Relaxed point defects in Ge2TeS (R3m)

Each is one defect in a periodic cell, named by the atoms that it adds and removes. Nearby atoms may have rearranged, and its site needn't be the most stable one. Unless it was free, the lattice is the bulk crystal's, which may come from another functional.

Te in place of one Ge atom (Ge23S12Te13, charge +2), loosely relaxed in r2SCAN+rVV10:
48
Lattice="-7.9484 2.2945 -6.9506 -1.9871 -8.0307 -6.9506 -9.9354 1.1472 6.9506" pbc="T T T"
Ge -9.964 -3.48 -10.697
Te -7.934 -2.285 -9.151
Te -9.918 -5.722 -9.124
Te -5.944 -5.727 -9.147
Te -11.893 -2.285 -9.145
Ge -12.008 -4.642 -6.981
Ge -8.014 -4.633 -6.969
Ge -15.953 -4.609 -6.935
Ge -4.012 -4.615 -6.93
Ge -13.914 -1.159 -6.918
Ge -9.937 -1.186 -6.927
Ge -5.981 -1.17 -6.928
Ge -7.957 2.277 -6.931
S -13.898 -3.398 -5.854
S -5.844 -3.371 -5.861
S -7.879 -6.822 -5.817
S -3.913 -6.797 -5.818
S -17.833 -3.407 -5.786
S -9.849 -3.395 -5.815
S -7.834 0.038 -5.827
S -11.838 0.054 -5.761
Ge -14.015 -5.807 -3.792
Ge -5.952 -5.772 -3.759
Ge -15.942 -2.331 -3.77
Ge -11.945 -2.284 -3.821
Ge -7.962 -2.29 -3.754
Ge -13.906 1.098 -3.834
Ge -9.953 1.128 -3.759
Ge -4.018 -2.323 -3.749
Ge -6.006 1.133 -3.742
Te -9.996 -5.773 -3.637
Te -13.875 -1.135 -2.28
Te -9.92 -1.129 -2.216
Te -5.938 -1.124 -2.191
Te -1.982 -1.147 -2.193
Te -11.891 2.297 -2.211
Te -12.01 -4.508 -2.108
Te -7.789 -4.505 -2.082
Te -15.886 2.162 -2.128
Ge -9.969 -3.489 0.024
Ge -8 -0.054 -0.023
Ge -11.965 -0.031 -0.009
Ge -3.989 -0.005 0.023
S -11.835 -2.251 1.144
S -7.879 -2.273 1.121
S -9.951 1.142 1.068
S -13.834 1.215 1.156
Ge -10.05 -1.217 3.145

Te in place of one Ge atom (Ge23S12Te13, charge +1, atomic moments summing to 0.6 μB), loosely relaxed in r2SCAN+rVV10:
48
Lattice="-7.9484 2.2945 -6.9506 -1.9871 -8.0307 -6.9506 -9.9354 1.1472 6.9506" pbc="T T T"
Ge -9.952 -3.478 -10.691
Te -11.887 -2.287 -9.157
Te -7.925 -2.284 -9.15
Te -9.898 -5.719 -9.12
Te -5.933 -5.722 -9.148
Ge -12.026 -4.635 -6.989
Ge -8.032 -4.64 -6.969
Ge -9.963 -1.169 -6.963
Ge -4.003 -4.654 -6.899
Ge -15.97 -4.617 -6.919
Ge -13.944 -1.166 -6.911
Ge -6.002 -1.136 -6.896
Ge -7.985 2.264 -6.93
S -7.88 -6.864 -5.861
S -9.882 -3.368 -5.859
S -5.81 -3.351 -5.854
S -3.901 -6.852 -5.794
S -17.838 -3.405 -5.793
S -13.87 -3.381 -5.828
S -11.838 0.055 -5.78
S -7.878 0.074 -5.803
Ge -13.988 -5.779 -3.8
Ge -5.97 -5.755 -3.768
Ge -15.934 -2.327 -3.774
Ge -11.969 -2.29 -3.809
Ge -7.961 -2.316 -3.767
Ge -4.011 -2.32 -3.768
Ge -13.923 1.088 -3.808
Ge -9.952 1.128 -3.771
Ge -5.993 1.14 -3.743
Te -10.004 -5.772 -3.643
Te -13.875 -1.135 -2.258
Te -9.909 -1.135 -2.232
Te -5.932 -1.122 -2.208
Te -1.96 -1.13 -2.217
Te -11.892 2.306 -2.226
Te -7.795 -4.505 -2.061
Te -12.035 -4.448 -2.09
Te -15.838 2.1 -2.096
Ge -9.978 -3.492 0.033
Ge -8.009 -0.071 -0.039
Ge -11.966 -0.043 -0.005
Ge -4.004 -0.034 -0.007
S -7.87 -2.265 1.136
S -9.941 1.138 1.055
S -11.822 -2.237 1.16
S -13.813 1.207 1.168
Ge -10.017 -1.206 3.154

Ge in place of one S atom (Ge25S11Te12, charge -2), relaxed in r2SCAN+rVV10:
48
Lattice="-7.9484 2.2945 -6.9506 -1.9871 -8.0307 -6.9506 -9.9354 1.1472 6.9506" pbc="T T T"
Ge -9.935 -5.746 -13.796
Ge -9.852 -3.568 -10.775
Te -5.94 -5.723 -9.166
Te -7.922 -2.28 -9.181
Te -9.912 -5.717 -9.132
Te -11.893 -2.279 -9.145
Ge -11.992 -4.599 -6.96
Ge -9.956 -1.173 -6.955
Ge -16.015 -4.594 -6.915
Ge -7.996 -4.631 -6.95
Ge -4.009 -4.598 -6.93
Ge -5.981 -1.197 -6.943
S -7.864 -6.825 -5.819
S -3.948 -6.803 -5.795
S -13.813 -3.41 -5.833
S -9.844 -3.379 -5.819
S -5.888 -3.392 -5.815
S -7.859 0.005 -5.808
S -11.796 0.081 -5.829
Ge -17.874 -3.433 -5.612
Ge -16.069 -2.406 -3.869
Ge -13.959 -5.78 -3.8
Ge -9.974 1.115 -3.783
Ge -6.024 1.258 -3.799
Ge -9.986 -5.772 -3.728
Ge -5.982 -5.751 -3.734
Ge -11.984 -2.331 -3.722
Ge -7.966 -2.316 -3.734
Ge -4.013 -2.324 -3.733
Ge -13.976 1.109 -3.712
Te -11.916 -4.587 -2.166
Te -13.901 -1.14 -2.166
Te -9.909 -1.124 -2.201
Te -5.928 -1.133 -2.186
Te -1.966 -1.134 -2.214
Te -15.891 2.307 -2.153
Te -11.887 2.301 -2.201
Te -7.94 -4.583 -2.148
Ge -9.983 -3.535 0.043
Ge -5.979 -3.456 -0.027
Ge -12.017 -0.053 -0.043
Ge -7.991 -0.065 -0.002
Ge -4 -0.019 -0.005
S -11.864 -2.234 1.148
S -7.898 -2.219 1.128
S -13.846 1.175 1.123
S -9.854 1.206 1.132
Ge -10.001 -1.173 3.15

Ge in place of one Te atom (Ge25S12Te11, charge -2), relaxed in r2SCAN+rVV10:
48
Lattice="-7.9484 2.2945 -6.9506 -1.9871 -8.0307 -6.9506 -9.9354 1.1472 6.9506" pbc="T T T"
Ge -9.975 -3.675 -10.505
Te -5.952 -5.717 -9.166
Te -7.929 -2.296 -9.15
Te -11.901 -2.271 -9.135
Ge -9.936 -5.726 -9.002
Ge -11.779 -4.754 -7.07
Ge -8.236 -4.761 -7.135
Ge -4.061 -4.614 -6.958
Ge -10.001 -1.153 -6.977
Ge -15.877 -4.604 -6.921
Ge -13.981 -1.199 -6.942
Ge -6.011 -1.206 -6.948
Ge -7.962 2.277 -6.934
S -7.89 -6.864 -5.858
S -9.906 -3.393 -5.872
S -11.856 0.051 -5.857
S -3.899 -6.832 -5.844
S -17.786 -3.368 -5.793
S -13.864 -3.415 -5.819
S -5.833 -3.357 -5.807
S -7.857 0.063 -5.836
Ge -9.989 -5.768 -3.769
Ge -5.986 -5.755 -3.758
Ge -13.971 -5.741 -3.814
Ge -15.95 -2.334 -3.822
Ge -11.954 -2.312 -3.77
Ge -7.972 -2.321 -3.755
Ge -4.016 -2.321 -3.804
Ge -13.934 1.12 -3.776
Ge -9.776 1.24 -3.55
Ge -6.201 1.228 -3.553
Te -11.901 -4.57 -2.218
Te -7.935 -4.584 -2.193
Te -13.879 -1.133 -2.2
Te -9.907 -1.137 -2.187
Te -5.942 -1.139 -2.19
Te -1.959 -1.126 -2.228
Te -15.873 2.309 -2.225
Te -11.904 2.32 -2.188
Ge -8.006 0.152 -0.083
Ge -9.953 -3.42 0.023
Ge -3.984 -0.061 -0.025
Ge -11.993 -0.05 -0.025
S -11.847 -2.207 1.127
S -7.906 -2.225 1.116
S -13.795 1.192 1.133
S -9.863 1.202 1.155
Ge -9.968 -1.211 3.158
